Relaxed surfaces of Na8SrZnW2N8 (C2)

Miller indices refer to the conventional cell with roughly a = 8.6 Å, b = 9.3 Å, c = 7.6 Å, beta = 91.5°. A slab's termination, or an adsorbate's site, needn't be the most stable one. Unless it was free, the lattice is the bulk crystal's, which may come from another functional.

A (11-1) slab (48 N, 48 Na, 6 Sr, 12 W and 6 Zn atoms), relaxed in r2SCAN with the first 48 atoms held:
120
Lattice="9.8321 0 0 1.1435 12.4872 0 0 0 30.212" pbc="T T F"
N 2.85 0.456 12.102
Na 4.799 2.048 12.069
Na 9.93 5.214 12.074
N 3.422 6.7 12.102
Na 5.37 8.291 12.069
Na 10.501 11.458 12.074
Na 2.955 4.383 12.637
Na 3.527 10.626 12.637
Sr 8.455 2.551 13.608
Sr 9.027 8.795 13.608
Na 6.082 4.577 13.675
Na 6.654 10.82 13.675
Na 1.313 0.997 13.896
N 1.09 3.517 13.889
Na 1.885 7.24 13.896
N 1.661 9.76 13.889
N 6.245 0.86 14.053
N 6.817 7.104 14.053
Na 3.891 0.376 14.321
Na 4.463 6.62 14.321
N 3.975 4.271 14.833
N 4.547 10.515 14.833
N 9.078 0.584 15.087
N 9.649 6.827 15.087
W 2.389 3.447 15.33
Zn 9.938 4.751 15.264
W 2.961 9.69 15.33
Zn 10.51 10.995 15.264
W 7.273 0.093 15.41
N 7.883 4.396 15.443
W 7.845 6.337 15.41
N 8.455 10.64 15.443
Na 5.279 2.434 15.87
Na 5.851 8.678 15.87
N 2.785 1.742 15.981
N 3.356 7.985 15.981
N 1.561 4.404 16.743
N 2.133 10.648 16.743
Na 0.902 0.536 16.791
Na 1.474 6.779 16.791
N 6.701 0.773 17.039
Na 8.65 2.364 17.006
Na 3.949 5.53 17.011
N 7.273 7.016 17.039
Na 9.222 8.608 17.006
Na 4.52 11.774 17.011
Na 6.806 4.699 17.575
Na 7.378 10.943 17.575
Na 9.149 10.142 7.511
Sr 4.607 2.295 8.637
Sr 5.301 8.464 8.665
Na 7.696 5.679 8.802
N 6.906 3.159 9.019
Na 1.755 3.482 9.022
N 7.555 9.336 8.986
Na 2.513 9.68 9.015
Na 7.293 0.569 9.207
N 2.473 0.982 9.206
N 3.035 7.219 9.197
Na 0.31 0.13 9.353
Na 0.783 6.512 9.438
N 10.314 10.426 9.753
N 9.651 4.324 9.861
N 5.748 6.512 10.134
N 5.188 0.38 10.168
N 3.831 4.15 10.287
N 4.513 10.417 10.264
Zn 6.574 10.734 10.263
W 8.25 3.198 10.354
Zn 5.869 4.363 10.449
W 3.914 6.132 10.407
W 8.864 9.403 10.37
W 4.517 12.392 10.414
N 8.828 1.504 10.952
N 9.438 7.788 11.119
Na 1.345 2.12 11.28
Na 1.932 8.394 11.309
N 7.355 4.024 11.821
Na 7.48 6.481 11.778
N 7.997 10.341 11.769
Na 6.88 0.23 11.894
Sr 3.044 9.157 18.549
Sr 2.498 2.831 18.551
Na 10.417 11.135 18.585
Na 5.783 7.676 18.652
N 4.999 3.659 18.818
Na 9.961 4.814 18.787
N 5.498 10.198 18.785
N 0.24 1.257 18.908
Na 5.149 1.227 18.961
N 0.765 7.436 19.066
Na 7.719 0.766 19.198
N 3.703 6.832 19.229
Na 8.308 6.886 19.21
N 7.796 4.543 19.82
N 8.336 10.933 19.925
Zn 4.044 4.999 19.977
Zn 4.452 11.388 20.147
N 3.001 0.953 20.182
W 2.068 6.658 20.184
N 2.375 10.989 20.188
W 1.16 0.408 20.319
W 6.216 3.708 20.349
W 6.723 10.048 20.325
N 1.977 4.74 20.486
N 7.069 8.259 20.685
Na 9.785 9.037 20.744
N 6.615 1.988 20.915
Na 9.036 2.802 20.913
Na 4.845 7.59 21.328
N 5.317 4.85 21.602
Na 7.36 6.124 21.718
N 2.345 7.616 21.736
N 5.686 10.823 21.687
Na 7.998 0.043 21.793
Na 4.852 0.671 21.811
Na 2.216 2.722 21.791
N 0.423 1.03 21.867
Na 2.999 9.903 22.174
Na 3.259 5.565 22.682

A (11-1) slab (24 N, 24 Na, 3 Sr, 6 W and 3 Zn atoms), relaxed in r2SCAN with the first 20 atoms held:
60
Lattice="6.2697 0 0 -0.8966 9.7912 0 0 0 29.241" pbc="T T F"
Sr 2.958 8.187 12.637
Na 1.158 5.64 12.704
N 2.669 0.764 12.918
Na 5.157 1.217 12.925
N 4.844 6.141 13.082
Na 5.54 3.841 13.35
N 1.654 3.569 13.862
N 4.861 8.986 14.116
Zn 0.632 9.464 14.293
W 2.619 2.065 14.359
W 5.513 7.235 14.439
N 1.173 7.449 14.472
Na 3.364 5.035 14.899
N 4.281 2.614 15.01
Na 5.654 0.849 15.819
N 1.741 1.153 15.772
Na 0.402 3.428 16.04
Na 3.127 8.398 16.035
N 4.889 6.603 16.068
Na 0.969 6.349 16.604
Sr 3.538 4.485 7.708
Na 2.691 1.523 8.033
N 2.549 6.694 8.063
N 5.023 2.427 8.229
Na 5.189 7.317 8.298
Na 6.096 0.363 8.551
N 1.143 9.37 9.005
N 5.413 5.175 9.246
N 1.707 3.535 9.264
Zn 1.278 5.568 9.348
W 2.327 7.993 9.416
W -0.25 3.398 9.451
N 3.963 8.673 10.083
Na 3.951 1.154 10.352
Na 5.457 6.882 10.937
N 1.56 6.989 10.853
N 5.56 2.782 11.145
Na 3.824 4.734 11.169
Na 0.125 9.427 11.181
Na 1.605 2.616 11.627
Sr 3.188 2.231 17.538
Na 0.512 9.406 17.696
N 1.985 4.646 17.868
Na 4.386 5.061 17.863
N 5.014 0.137 17.984
Na 4.805 7.635 18.212
N 5.085 3.038 19.023
Zn 0.847 3.47 19.064
N 0.734 7.245 19.132
W 5.737 1.255 19.316
N 1.392 1.457 19.308
W 1.911 5.824 19.479
N 3.567 6.549 19.848
Na 2.536 8.901 19.907
Na 5.273 5.173 20.549
Na 3.244 2.514 20.654
N 1.284 4.577 20.784
Na 5.335 8.243 20.809
N 5.136 0.703 20.958
Na 0.402 2.515 21.762

A (11-2) slab (32 N, 32 Na, 4 Sr, 8 W and 4 Zn atoms), relaxed in r2SCAN with the first 37 atoms held:
80
Lattice="6.2697 0 0 -1.5629 14.4662 0 0 0 29.8832" pbc="T T F"
W 2.619 3.986 12.1
N 4.889 8.834 12.158
N 4.281 4.724 12.525
Na 0.969 8.779 12.748
Na 0.491 12.044 12.666
N 5.757 1.205 12.851
Zn 1.529 1.714 12.855
N 4.177 12.644 12.85
Na 0.402 5.841 13.215
N 1.741 3.611 13.74
N 0.507 14.348 13.71
W -1.423 14.135 13.753
Na 5.654 3.342 13.888
Na 4.874 10.574 13.887
Na 4.491 7.962 14.384
N 2.002 7.535 14.531
N 0.988 10.493 14.461
Na 4.023 1.308 14.856
Na 2.698 12.225 14.936
Sr 3.188 5.213 15.076
W 1.953 9.249 15.442
N 4.223 14.097 15.5
N 3.615 9.987 15.867
Na 1.388 2.841 16.008
Na 0.303 14.042 16.089
N 5.074 3.441 16.192
N 5.091 6.468 16.193
Zn 0.863 6.977 16.196
Na -0.264 11.104 16.557
W -0.526 4.932 17.095
N 1.404 5.145 17.052
N 1.075 8.874 17.082
Na 5.771 1.37 17.229
Na 4.988 8.605 17.23
Na 3.825 13.225 17.725
N 1.884 1.29 17.803
N 1.336 12.797 17.873
Na 5.985 0.585 7.64
N 1.912 11.478 7.916
Na 4.499 12.199 8.034
N 0.049 14.025 8.201
Sr 2.9 9.288 8.33
W 1.534 13.093 8.819
Na 2.691 1.53 9.092
N 2.966 14.263 9.155
N 4.357 7.454 9.539
N 4.783 10.389 9.517
Na 2.035 6.664 9.586
Zn 0.584 10.767 9.553
N 1.025 8.825 10.097
W -0.915 8.794 10.35
Na -1.124 13.537 10.433
Na 5.513 5.654 10.568
N 1.084 12.47 10.558
Na 5.282 2.721 11.202
N 1.538 5.196 11.204
N 2.782 2.276 11.269
Na 3.314 11.035 11.294
Sr 2.279 14.388 11.729
Na 3.305 7.036 11.881
Na 3.267 6.526 18.055
Na 3.861 2.857 18.319
Sr 2.475 10.435 18.383
W 2.845 0.01 18.842
N 5.147 4.865 18.859
Na 1.132 3.671 19.039
N 4.617 11.452 18.986
N 4.566 0.594 19.116
Na 0.533 8.028 19.215
Zn 0.136 12.21 19.36
N 4.293 8.53 19.781
Na 0.23 0.809 20.217
W 5.065 10.195 20.342
N 0.713 10.307 20.402
N 0.479 13.929 20.481
Na 4.669 6.351 20.556
Na 3.125 12.698 20.695
Na 2.474 9.495 21.706
N 4.308 10.886 21.853
Na -0.025 12.257 22.158
